Relaxed structures: amorphous C90B5N5 at 3.408 g/cm³

A learned potential made each cell by melting and quenching, and DFT then relaxed it at 0 K.

A cell of the glass, at a fixed density (5 B, 90 C and 5 N atoms), relaxed in r2SCAN+rVV10:
100
Lattice="8.3738 0 0 0 8.3738 0 0 0 8.3738" pbc="T T T"
C 1.927 7.428 0.037
C 1.531 0.497 0.209
C 2.291 3.357 0.188
C 2.989 0.023 0.281
C 6.784 0.841 0.481
C 0.196 5.9 0.497
C 7.994 1.684 0.93
C 0.053 4.472 0.958
C 5.274 6.916 1.031
C 4.773 1.928 1.131
C 6.994 3.836 1.052
C 1.561 6.458 1.072
C 7.624 6.976 1.055
N 4.868 4.749 1.27
C 2.703 5.477 1.346
C 0.716 0.827 1.396
N 6.453 6.282 1.512
B 3.625 0.328 1.635
C 5.805 0.996 1.621
C 2.557 2.965 1.654
C 6.208 4.878 1.736
C 4.135 5.955 1.705
C 5.045 8.133 1.897
C 3.983 2.576 2.013
C 7.38 2.627 1.973
C 0 7.995 2.02
B 1.662 1.693 2.341
C 2.151 4.258 2.345
C 0.625 4.462 2.342
C 1.061 7.012 2.408
C 2.694 0.627 2.844
C 6.575 1.536 2.768
N 8.195 3.285 3.017
C 0.452 5.782 3.033
C 7.498 0.297 3.119
C 6.219 4.722 3.172
C 4.317 6.301 3.181
C 5.2 7.624 3.303
C 2.027 7.705 3.351
C 0.776 2.249 3.548
C 4.325 2.47 3.504
N 6.679 7.508 3.598
C 2.483 4.155 3.822
C 4.976 5.116 3.846
C 3.468 1.249 3.977
C 7.191 4.036 3.982
C 3.004 6.7 3.957
C 0.118 0.948 4.095
C 5.745 2.063 4.084
C 3.918 3.813 4.108
C 4.465 0.112 4.417
C 0.675 5.755 4.449
C 1.126 8.214 4.474
C 1.559 2.973 4.581
C 2.303 5.457 4.56
C 6.411 3.159 4.963
C 8.002 4.815 4.971
C 7.169 7.251 4.952
C 5.54 0.875 5.054
C 2.523 1.815 5.107
C 0.313 7.053 5.077
C 3.653 7.414 5.12
C 5.401 5.482 5.245
C 6.822 0.219 5.546
C 7.931 1.25 5.463
C 1.81 0.531 5.595
C 3.912 3.831 5.627
C 6.765 5.912 5.582
C 0.338 3.708 5.736
C 7.545 2.655 5.85
C 5.363 4.113 5.894
C 3.162 5.189 5.853
C 4.371 6.391 5.889
C 3.259 2.565 6.167
C 2.747 7.958 6.235
C 0.63 0.845 6.44
C 5.788 0.487 6.484
C 0.464 6.86 6.594
C 0.762 4.468 7.015
B 2.222 5.319 7.02
C 1.921 6.895 7.018
C 4.94 7.685 6.986
C 6.675 5.792 7.15
B 8.274 8.074 7.214
C 3.679 0.19 7.329
C 3.826 1.763 7.26
C 7.198 2.497 7.287
C 5.751 4.53 7.341
C 8.253 5.704 7.37
C 1.237 1.555 7.542
C 2.497 2.405 7.465
C 6.182 1.41 7.6
C 5.888 7.07 7.923
C 5.015 2.213 8.103
N 0.119 2.372 8.11
C 6.345 3.438 8.084
C 0.822 3.686 8.312
B 3.036 4.75 8.344
C 4.556 4.667 8.304
C 7.146 7.879 8.329

A cell of the glass, at a fixed density (5 B, 90 C and 5 N atoms), relaxed in r2SCAN+rVV10:
100
Lattice="8.3738 0 0 0 8.3738 0 0 0 8.3738" pbc="T T T"
C 1.147 1.118 0.037
C 4.101 2.693 0.076
C 2.64 6.549 0.078
C 7.373 2.555 0.401
N 7.67 7.948 0.509
C 5.138 3.666 0.651
C 7.586 5.377 0.719
C 0.312 6.109 0.768
B 0.591 0.043 0.907
C 5.227 7.136 0.872
C 1.162 3.413 0.991
C 4.228 4.829 1.002
B 6.188 1.803 1.1
C 1.862 2.046 1.173
C 4.073 8.243 1.19
C 3.319 2.539 1.339
N 8.143 3.109 1.44
C 2.881 7.295 1.508
C 6.655 7.749 1.473
C 4.869 5.985 1.776
C 3.265 4.072 1.864
C 5.457 2.955 1.991
C 1.836 4.283 2.009
C 7.258 4.893 2
C 1.475 7.752 2.02
C 6.225 0.686 2.119
C 0.592 6.554 2.14
C 4.706 0.603 2.402
C 4.263 2.049 2.405
C 5.953 5.34 2.532
C 1.365 1.749 2.641
C 8.311 2.33 2.68
C 3.773 6.608 2.658
C 7.512 7.164 2.688
C 1.125 5.35 2.871
C 7.279 1.224 3.142
C 5.461 4.075 3.121
C 1.215 0.294 3.195
C 3.937 4.219 3.242
C 8.177 4.751 3.28
N 2.144 2.68 3.433
C 6.468 6.325 3.549
C 8.048 8.341 3.476
B 3.606 2.734 3.648
B 4.307 7.913 3.555
C 3.485 5.576 3.724
C 0.022 3.37 3.772
C 2.018 5.663 4.04
C 7.217 5.379 4.385
C 5.363 7.052 4.402
C 1.893 0.102 4.533
B 1.4 3.295 4.542
C 6.277 4.102 4.472
C 3.332 0.223 4.619
C 6.934 1.777 4.554
N 5.479 1.578 4.742
C 7.365 3.154 4.729
C 1.774 6.963 4.93
C 7.748 8.056 4.928
N 1.85 4.634 4.996
C 4.236 6.036 5.039
C 4.396 2.731 5.081
C 6.182 7.767 5.417
C 7.946 0.952 5.551
C 5.368 3.78 5.623
C 0.393 7.011 5.591
C 1.184 0.972 5.654
C 7.738 5.932 5.719
C 5.353 0.728 5.848
C 1.648 2.336 5.757
C 3.802 0.746 5.922
C 2.935 6.505 5.9
C 3.252 2.331 6.069
C 4.782 5.023 6.128
C 7.748 3.448 6.203
C 2.328 5.137 6.229
C 6.692 6.851 6.477
C 6.287 3.052 6.72
C 8.035 4.864 6.697
C 0.63 2.799 6.888
C 7.434 0.93 6.981
C 6.005 1.517 6.96
C 3.543 4.625 6.979
C 0.685 7.457 7.043
C 1.602 0.346 7.094
C 5.78 5.862 7.092
C 3.177 0.208 7.161
C 1.155 5.025 7.232
C 3.401 7.155 7.239
C 3.212 3.208 7.362
C 7.607 7.865 7.445
C 8.325 1.834 7.804
C 1.469 3.674 7.839
C 6.931 4.977 7.844
C 4.741 6.531 7.877
C 1.206 6.303 8.016
C 6.39 3.63 8.097
C 5.174 1.476 8.219
C 3.689 5.472 8.232
C 4.055 0.613 8.329

A cell of the glass, at a fixed density (5 B, 90 C and 5 N atoms), relaxed in r2SCAN+rVV10:
100
Lattice="8.3738 0 0 0 8.3738 0 0 0 8.3738" pbc="T T T"
C 0.146 0.953 0.136
C 2.043 7.794 0.087
C 1.648 0.857 0.15
C 0.202 3.774 0.157
C 4.618 5.242 0.303
C 2.051 5.563 0.282
C 6.214 3.497 0.368
B 5.744 6.394 0.422
C 3.476 7.385 0.374
C 2.573 3.045 0.647
C 8.167 6.861 0.598
C 8.257 2.337 0.72
C 1.541 4.209 0.691
C 7.4 4.426 0.802
C 4.232 1.167 0.928
C 3.41 5.901 0.881
C 7.111 5.856 0.941
C 1.249 6.755 0.909
C 6.468 0.282 1.019
C 7.907 0 1.121
C 6.862 2.448 1.059
C 4.977 4.072 1.1
C 1.991 1.702 1.372
C 4.183 8.162 1.373
C 5.561 7.577 1.453
C 3.661 3.387 1.593
C 0.716 2.014 1.959
C 6.393 1.573 2.072
C 3.992 2.027 2.089
C 6.989 4.937 2.12
C 1.478 4.352 2.198
C 5.596 4.514 2.422
C 3.49 5.7 2.422
C 1.303 6.837 2.439
C 0.066 0.649 2.466
N 2.919 4.289 2.604
C 2.871 1.232 2.681
C 3.465 8.161 2.729
C 5.229 2.019 2.868
C 0.902 3.163 2.86
C 0.808 5.509 3.016
C 4.858 5.682 3.037
C 2.678 6.834 3.009
B 5.614 7.087 2.963
N 0.857 8.065 3.101
C 7.331 1.269 3.248
C 7.8 4.967 3.317
C 5.403 3.396 3.397
C 8.101 3.57 3.567
N 6.908 7.01 3.733
C 4.633 8.098 3.687
B 2.17 3.269 3.892
C 5.109 1.077 4
C 2.657 1.777 4.114
C 7.42 2.57 4.074
C 7.194 5.761 4.41
N 2.342 6.609 4.434
C 6.531 0.812 4.472
C 4.736 3.824 4.489
C 4.685 5.311 4.504
C 1.277 5.59 4.472
C 0.994 8.205 4.467
C 3.994 1.588 4.931
C 6.902 7.833 4.894
C 1.661 1.04 5.02
C 1.732 4.275 5
C 4.437 7.646 5.078
B 3.654 6.331 5.191
C 5.938 5.661 5.339
C 0.033 6.035 5.281
C 8.368 7.54 5.349
C 6.92 1.991 5.355
C 4.434 2.91 5.604
N 3.822 0.398 5.775
C 5.811 7.199 5.752
C 1.011 3.573 6.142
C 2.495 0.373 6.247
C 1.04 2.053 6.172
C 8.016 1.667 6.3
C 5.768 2.459 6.252
C 2.265 4.383 6.357
C 5.797 4.847 6.57
C 3.567 3.658 6.713
C 8.203 5.544 6.727
C 3.672 6.112 6.753
C 0.241 7.761 6.763
C 8.241 4.075 7.024
C 1.764 7.52 6.992
B 6.591 3.705 7.119
C 2.264 5.842 7.117
C 2.12 1.522 7.213
C 5.439 1.468 7.241
C 4.449 4.898 7.183
C 5.647 7.496 7.237
C 7.819 0.628 7.261
C 8.109 6.644 7.497
C 4.3 7.207 7.532
C 6.341 0.409 7.734
C 3.192 2.582 7.713
C 4.352 1.706 8.059

A cell of the glass, at a fixed density (5 B, 90 C and 5 N atoms), relaxed in r2SCAN+rVV10:
100
Lattice="8.3738 0 0 0 8.3738 0 0 0 8.3738" pbc="T T T"
C 7.67 6.976 0.349
C 3.631 1.222 0.597
C 0.227 8.265 0.622
C 6.945 1.613 0.666
C 1.194 4.837 0.733
C 5.396 7.825 0.669
C 8.33 3.633 0.847
C 2.656 4.242 0.923
C 1.669 7.817 1.001
C 4.617 2.44 1.198
C 3.653 5.44 1.201
C 0.825 2.554 1.305
C 6.376 5.052 1.252
C 7.679 0.696 1.381
C 6.043 2.262 1.518
C 7.574 6.094 1.589
B 2.851 0.397 1.676
C 6.992 3.747 1.652
C 0.635 5.62 1.805
C 5.1 7.182 1.821
C 5.115 5.617 1.915
C 1.56 6.815 2.048
B 2.588 3.609 2.299
C 2.821 6.062 2.427
C 4.131 8 2.543
C 7.043 0.474 2.603
C 1.417 2.383 2.561
C 3.952 2.971 2.563
C 6.04 1.507 2.755
C 2.291 1.211 2.881
N 7.145 3.835 3.075
C 7.361 6.434 3.091
C 0.809 5.069 3.169
C 4.774 0.827 3.338
C 2.273 4.843 3.253
C 3.611 1.78 3.415
C 5.199 5.194 3.379
C 3.516 6.99 3.398
C 1.162 7.407 3.391
C 6.921 7.766 3.429
C 4.852 3.703 3.578
B 6.179 2.773 3.664
C 6.68 5.187 3.658
C 8.372 3.939 3.817
C 0.285 6.337 3.828
C 1.515 0.419 3.909
C 0.864 2.741 3.905
N 4.569 6.281 4.108
C 2.352 7.495 4.213
C 5.369 0.641 4.733
C 0.546 1.515 4.803
C 3.387 2.362 4.788
C 2.412 4.57 4.765
C 6.67 8.212 4.805
C 2.042 3.084 4.858
C 7.527 4.759 4.898
C 6.294 2.064 5.041
C 4.441 3.494 5.06
C 0.14 5.819 5.196
C 7.521 1.134 5.352
C 4.395 6.016 5.472
C 2.145 6.924 5.532
C 3.676 4.654 5.624
C 1.557 5.446 5.57
C 3.365 1.268 5.727
C 4.366 0.266 5.794
C 5.659 3.157 5.912
C 1.33 2.305 5.968
C 6.567 4.526 6.019
C 6.709 7.26 5.977
N 0.954 7.673 6.009
C 3.583 7.192 6.128
C 5.716 5.91 6.165
C 8.155 6.785 6.235
C 2.311 1.291 6.627
C 7.559 0.983 6.926
C 1.669 4.774 6.899
C 1.482 0.016 7.077
C 5.11 0.675 7.066
C 0.884 3.253 7.078
C 3.168 4.602 7.084
C 6.447 8.276 7.068
B 5.485 2.4 7.281
C 7.25 4.666 7.362
C 5.278 5.713 7.575
C 8.158 6.064 7.569
C 7.016 2.164 7.699
C 3.462 7.204 7.655
C 0.44 0.729 7.772
C 7.945 3.425 7.753
C 1.17 5.715 7.898
C 2.772 1.997 7.985
C 2.036 7.298 8.034
C 3.313 3.491 8.069
C 3.917 5.857 8.059
C 4.369 0.124 8.23
C 6.152 4.953 8.229
B 1.26 2.105 8.271
N 6.427 7.523 8.282
N 4.687 3.212 8.37

A cell of the glass, at a fixed density (5 B, 90 C and 5 N atoms), relaxed in r2SCAN+rVV10:
100
Lattice="8.3738 0 0 0 8.3738 0 0 0 8.3738" pbc="T T T"
B 1.273 0.676 0.007
C 1.204 3.271 0.026
N 6.656 3.093 0.072
C 3.415 2.077 0.241
C 5.333 6.04 0.293
C 7.567 7.023 0.431
C 0.464 1.987 0.495
C 2.603 3.321 0.593
C 0.421 4.383 0.572
C 6.774 5.642 0.62
C 2.766 6.197 0.555
C 4.027 8.179 0.682
C 6.56 8.197 0.749
C 4.106 5.244 0.781
C 5.281 7.429 0.895
C 1.32 5.63 1.048
C 4.144 1.18 1.247
C 1.565 8.12 1.248
C 0.472 6.927 1.25
C 2.887 7.389 1.421
C 5.481 1.802 1.755
C 6.431 0.695 2.021
C 0.258 2.316 1.985
C 2.732 3.799 2.002
C 0.233 3.866 1.963
C 6.797 5.402 2.046
C 4.145 4.39 2.133
C 1.597 4.793 2.34
C 5.66 7.657 2.359
C 1.488 0.517 2.581
C 5.16 3.036 2.593
C 7.543 4.476 2.632
N 8.202 7.036 2.579
C 3.875 0.889 2.722
C 7.634 1.129 2.755
C 6.614 6.634 2.793
C 1.354 1.999 2.944
C 3.18 7.32 2.991
C 2.682 2.819 3.09
C 0.256 8.331 3.071
C 4.559 7.944 3.233
C 2.666 0.282 3.325
C 4.094 2.191 3.275
N 4.008 4.906 3.419
C 1.606 5.498 3.763
B 0.282 6.314 3.868
C 7.501 4.18 4.059
C 7.487 1.413 4.209
C 6.183 3.447 4.165
B 3.092 3.878 4.23
C 6.367 6.317 4.214
C 2.659 6.55 4.203
C 0.633 2.132 4.31
C 4.941 5.479 4.389
C 0.428 7.747 4.454
C 7.54 5.547 4.619
B 4.632 1.913 4.675
C 6.236 2.107 4.753
C 0.332 3.517 4.752
C 1.64 4.393 4.8
C 4.773 7.834 4.756
C 2.551 0.476 4.879
C 7.678 0.165 5.034
C 5.33 4.228 5.133
C 3.997 6.454 5.067
C 1.828 7.564 5.075
N 4.153 3.296 5.216
C 6.34 7.546 5.16
C 4.024 0.636 5.351
C 1.501 1.473 5.402
C 0.191 0.852 6.136
C 7.811 5.747 6.111
C 8.297 3.347 6.244
C 6.312 2.026 6.271
C 3.495 3.235 6.433
C 1.734 4.719 6.418
C 0.885 5.876 6.434
C 2.207 2.32 6.471
C 5.911 4.427 6.545
C 3.871 6.067 6.524
C 6.741 6.845 6.489
C 7.752 2.045 6.643
C 1.558 7.156 6.579
C 4.495 0.455 6.734
C 7.402 4.487 6.756
C 3.153 4.706 6.833
C 1.23 3.396 6.932
C 5.722 0.89 6.993
B 5.41 5.946 7.075
C 0.576 8.232 7.152
C 5.716 3.122 7.286
C 2.888 6.939 7.368
C 7.574 7.699 7.459
N 2.579 1.223 7.741
C 4.3 2.985 7.691
C 3.537 8.283 7.653
C 6.772 0.593 7.952
C 7.559 1.941 8.112
C 3.591 4.231 8.214
C 7.437 4.464 8.274

A cell of the glass, at a fixed density (5 B, 90 C and 5 N atoms), relaxed in r2SCAN+rVV10:
100
Lattice="8.3738 0 0 0 8.3738 0 0 0 8.3738" pbc="T T T"
C 2.458 1.952 0.082
C 2.93 4.335 0.206
C 4.773 2.656 0.276
C 1.951 7.185 0.397
C 7.497 0.129 0.737
C 6.924 7.052 0.743
C 4.522 0.04 0.829
C 5.295 1.329 0.803
C 3.384 2.956 0.811
C 7.517 4.365 0.815
C 0.964 6.028 0.848
C 1.427 1.21 0.902
C 7.797 2.869 0.875
B 5.943 3.787 1.017
C 4.546 5.839 1.188
C 5.372 7.178 1.243
C 2.013 4.911 1.322
C 2.116 0.01 1.589
C 0.661 2.318 1.625
C 8.078 6.463 1.766
N 5.274 4.784 1.944
C 6.585 2.779 1.992
C 3.56 0.291 2.075
C 3.285 5.425 2.103
C 5.614 1.63 2.21
B 1.305 3.686 2.231
C 7.642 5.117 2.232
C 7.577 0.411 2.266
C 3.485 2.909 2.346
C 5.455 7.595 2.626
C 4.104 4.231 2.67
C 4.207 1.71 2.813
C 8.279 7.599 2.767
C 1.404 7.961 2.839
C 6.24 0.478 2.867
N 8.31 1.732 2.868
N 2.245 2.978 3.138
C 7.468 2.961 3.15
C 0.105 4.263 3.1
C 6.191 5.271 3.051
C 3.956 7.749 3.226
B 3.178 6.349 3.337
N 1.786 6.732 3.315
C 5.852 6.628 3.49
C 1.618 0.545 3.997
C 0.47 1.347 4.249
C 4.36 4.243 4.177
C 5.937 4.442 4.33
C 8.108 7.288 4.301
C 6.383 0.492 4.374
C 4.285 1.646 4.405
B 6.688 3.025 4.45
C 0.661 4.991 4.415
C 0.978 6.466 4.414
C 2.222 3.191 4.585
C 3.452 5.367 4.569
C 3.792 0.024 4.666
C 5.908 7.373 4.774
C 7.811 0.363 4.852
C 5.715 1.765 4.874
C 2.052 4.612 4.927
C 3.678 3.007 4.98
C 2.333 0.004 5.198
C 0.821 2.449 5.242
C 7.056 6.683 5.291
C 6.736 5.239 5.465
C 7.83 3.249 5.594
C 8.138 4.696 5.585
C 1.7 7.007 5.619
C 4.676 7.388 5.583
C 3.985 6.004 5.818
C 7.494 0.313 6.39
C 5.719 2.013 6.395
C 1.953 4.923 6.441
C 3.875 3.511 6.496
C 2.715 6.251 6.491
C 2.142 0.661 6.57
C 1.172 1.824 6.556
C 7.621 7.19 6.595
C 0.671 6.913 6.678
C 6.854 3.062 6.796
C 6.182 4.939 6.836
C 4.658 4.971 6.849
C 0.567 5.297 6.81
C 5.016 8.083 6.821
C 6.12 0.595 6.909
C 4.469 2.337 7.171
C 2.55 3.852 7.21
C 8.327 1.309 7.253
C 3.297 1.123 7.421
N 1.698 2.766 7.519
C 1.268 7.894 7.671
C 7.116 6.26 7.777
C 3.978 8.122 7.849
C 7.423 2.296 7.935
C 3.14 6.753 7.892
C 8.304 5.339 8.19
C 3.985 5.435 8.235
C 0.424 0.479 8.368
B 6.521 1.078 8.366
